Relaxed structures from a DFT study of these cases:
- an O vacancy with added S near the interface of amorphous HfO2 on amorphous InGaZn4O7
- an O vacancy near the interface of amorphous HfO2 on amorphous InGaZn4O7

They can include metastable forms and reference structures, such as a clean host or a free molecule. Learned potentials proposed many of the starting structures, and made any amorphous part.

A periodic cell (Ga11Hf40In11O157Zn44), relaxed in r2SCAN:
263
Lattice="11 0 0 0 11 0 0 0 26.5684" pbc="T T T"
O 4.413 8.617 0.113
O 0.032 7.145 0.52
O 2.992 6.492 0.614
O 9.76 9.489 0.781
In 1.452 2.55 0.862
O 6.818 8.912 0.858
Zn 7.396 7.048 1.067
O 1.948 10.017 1.077
Zn 0.092 10.834 1.133
O 6.208 5.508 1.232
Zn 5.938 1.777 1.353
Zn 2.931 8.363 1.449
O 1.324 4.511 1.467
O 5.239 10.946 1.491
In 8.007 10.47 1.556
Zn 4.456 5.944 1.92
O 10.861 1.574 2.047
Zn 3.393 0.087 2.101
O 7.817 1.427 2.209
Zn 10.191 7.883 2.151
O 5.322 3.237 2.418
O 2.607 1.822 2.463
Zn 5.595 9.088 2.466
O 8.885 4.108 2.607
Zn 6.893 4.31 2.645
O 8.445 7.239 2.729
Ga 9.278 2.35 2.782
O 4.27 7.772 2.836
Zn 1.463 5.157 3.248
O 3.465 5.39 3.542
O 7.057 9.937 3.536
O 0.106 6.51 3.609
In 3.748 3.186 3.726
Zn 0.982 1.839 3.754
O 10.28 9.187 3.845
O 3.954 10.554 3.953
In 9.049 5.678 4.069
Zn 5.767 0.193 4.357
O 1.72 3.517 4.44
O 9.932 1.879 4.513
O 7.079 4.855 4.549
Ga 3.564 7.029 4.526
O 2.174 8.387 4.452
Zn 8.241 8.712 4.45
Ga 0.402 7.952 4.736
Zn 10.139 10.941 4.712
O 5.053 2.033 4.985
O 1.251 0.304 5.112
Ga 2.717 10.036 5.159
Zn 6.404 3.334 5.474
O 8.288 7.182 5.618
O 10.053 4.936 5.831
O 4.947 7.252 5.78
Zn 1.064 4.653 5.952
Zn 6.609 6.117 6.044
O 8.852 10.345 6.044
Zn 9.551 3.053 6.119
O 2.347 6.131 6.124
O 5.952 10.79 6.352
O 0.09 7.95 6.549
Ga 1.167 1.325 6.695
Zn 4.67 1.305 6.748
O 7.757 2.382 6.721
O 5.378 4.459 6.84
Zn 5.273 8.941 6.795
Ga 7.641 0.46 6.893
O 3.211 9.466 6.89
O 0.459 2.987 7.001
Zn 4.029 5.77 7.101
In 9.468 6.536 7.289
Zn 10.135 9.551 7.33
O 2.85 1.107 7.441
Zn 1.938 7.699 7.505
O 0.075 0.249 7.733
O 7.628 5.523 7.937
In 6.591 3.624 8.425
O 6.213 8.304 8.385
O 5.205 1.997 8.519
Ga 2.635 10.438 8.546
O 3.46 6.87 8.646
O 7.665 0.227 8.707
O 10.635 5.533 8.746
O 9.36 8.356 8.713
Zn 0.403 3.759 8.847
O 1.471 9.033 8.952
Zn 3.318 2.291 9.162
Ga 0.159 0.858 9.487
Zn 5.76 0.494 9.62
In 6.699 6.444 9.573
Zn 4.525 8.337 9.579
O 2.21 3.826 9.65
O 4.158 10.268 9.695
In 7.707 9.336 9.795
O 1.957 0.774 9.872
O 10.298 2.431 9.856
O 5.281 4.903 10.042
In 3.24 5.601 10.316
In 10.842 8.864 10.281
Zn 8.336 1.372 10.373
O 10.037 10.813 10.448
O 7.333 3.092 10.477
Ga 10.148 5.88 10.456
O 8.332 6.061 10.937
O 6.281 8.054 10.885
O 6.981 -0.001 11.098
O 3.995 2.098 11.114
O 0.457 7.055 11.131
Zn 5.529 3.318 11.348
O 3.724 7.429 11.433
O 8.972 8.77 11.509
Zn 2.346 3.092 11.643
In 3.298 0.121 11.658
O 10.381 4.526 11.724
Zn 10.528 2.581 11.834
Zn 8.331 4.248 11.779
Zn 2.064 8.105 12.121
O 1.568 9.962 12.104
O 2.322 4.987 12.2
Zn 9.324 10.513 12.327
Ga 5.218 8.044 12.391
O 9.115 1.459 12.612
Zn 8.218 7.376 12.603
O 4.731 9.795 12.719
Zn 0.494 5.775 12.831
O 1.096 2.292 12.881
Zn 6.47 10.749 12.95
O 5.049 3.926 13.175
O 6.314 6.984 13.473
O 3.514 0.926 13.689
O 6.476 1.57 13.716
O 8.055 4.018 13.684
Zn 3.442 4.962 13.725
O 9.674 6.492 13.778
O 1.512 7.29 13.776
Zn 0.987 10.641 13.835
Zn 6.388 5 13.99
O 10.126 9.85 13.984
Ga 8.227 2.185 14.093
O 7.352 9.348 14.075
Zn 10.715 8.027 14.416
Hf 4.772 2.228 14.594
Zn 3.99 10.277 14.667
Hf 1.101 2.626 14.892
O 2.994 3.328 14.865
O 10.556 4.143 15.018
O 4.474 8.412 15.119
O 2.096 9.661 15.17
O 10.014 2.772 15.28
O 3.316 5.833 15.44
O 0.891 0.799 15.47
Hf 6.366 7.865 15.534
Hf 8.684 9.943 15.519
Hf 9.083 5.635 15.606
O 7.036 5.89 15.638
Hf 2.472 7.668 15.601
O 8.361 1.008 15.682
O 4.936 0.743 16.038
O 5.211 3.738 16.047
O 8.715 7.789 15.951
O 0.551 7.313 16.169
O 8.15 3.943 16.473
O 6.861 9.597 16.627
O 10.355 9.654 16.592
O 1.542 3.396 16.838
Hf 3.314 4.41 16.883
Hf 1.278 10.415 17.01
O 5.402 6.89 17.198
Hf 8.851 2.22 17.379
Hf 6.471 4.825 17.437
O 2.642 8.741 17.445
Hf 5.95 0.106 17.587
O 9.721 5.895 17.562
Hf 10.353 7.83 17.709
O 2.203 0.86 17.955
O 10.445 0.902 18.028
O 2.865 6.06 18.142
O 7.786 0.664 18.442
O 4.775 4.224 18.42
Hf 0.982 2.312 18.506
O 10.171 3.359 18.453
Hf 4.101 7.728 18.471
O 7.55 3.285 18.703
O 4.876 9.824 18.656
O 8.753 8.739 18.765
O 0.316 9.508 18.771
O 7.429 5.969 18.862
O 5.253 1.504 19.16
O 2.321 3.733 19.25
Hf 9.066 4.859 19.346
O 0.544 7.079 19.386
Hf 9.549 10.581 19.471
O 5.627 7.546 19.864
Hf 1.849 5.608 20.028
Hf 4.183 3.199 20.067
Hf 7.673 7.764 20.188
O 2.493 10.349 20.276
Hf 7.208 2.017 20.44
O 3 7.536 20.365
Hf 4.433 10.895 20.365
O 0.844 1.932 20.516
Hf 1.201 8.774 20.474
O 9.116 1.3 20.582
O 10.914 4.672 20.636
O 9.042 6.464 20.764
O 5.885 3.487 21.022
O 10.94 10.394 21.039
O 6.341 0.288 21.125
O 8.488 3.796 21.072
O 3.582 4.964 21.113
O 8.494 9.567 21.139
O 3.511 1.537 21.217
Hf 10.272 2.715 21.522
Hf 4.784 7.443 21.712
Hf 1.729 0.569 21.849
O 4.708 9.502 21.849
O 10.861 7.962 22.073
O 6.801 8.055 22.119
O 1.444 6.001 22.203
Hf 10.256 5.883 22.337
O 1.823 9.482 22.496
O 5.81 5.911 22.621
O 7.421 2.203 22.666
Hf 6.596 10.082 22.728
O 10.936 1.189 22.849
Hf 6.83 4.143 22.778
Hf 9.889 9.856 22.795
O 1.926 3.229 23.041
Hf 3.112 4.733 23.112
O 10.408 3.913 23.169
O 8.382 5.605 23.272
O 3.541 7.187 23.295
Hf 1.499 7.75 23.457
O 8.322 10.903 23.51
O 4.744 3.539 23.582
O 8.817 8.38 23.839
O 2.316 0.769 23.862
O 5.725 0.45 24.117
Hf 7.168 7.085 24.084
O 5.985 8.801 24.45
Hf 0.633 2.383 24.471
O 10.977 6.674 24.476
O 0.051 9.541 24.541
Hf 7.702 1.54 24.637
Hf 4.123 1.916 24.728
O 7.399 3.723 24.812
Zn 9.318 4.109 24.906
O 2.535 5.618 24.867
O 9.56 2.051 24.962
O 5.661 6.125 25.223
O 2.269 8.424 25.207
Hf 3.969 7.151 25.426
Hf 1.98 10.422 25.434
O 2.535 2.78 25.637
Hf 9.907 8.101 25.609
O 0.119 4.011 25.744
O 3.803 0.125 25.829
O 8.281 6.939 25.867
Hf 5.621 10.138 26.032
O 0.756 0.911 26.095
O 5.46 2.493 26.111
Zn 6.047 4.397 26.14
O 7.348 0.282 26.227
Hf 1.156 5.649 26.388
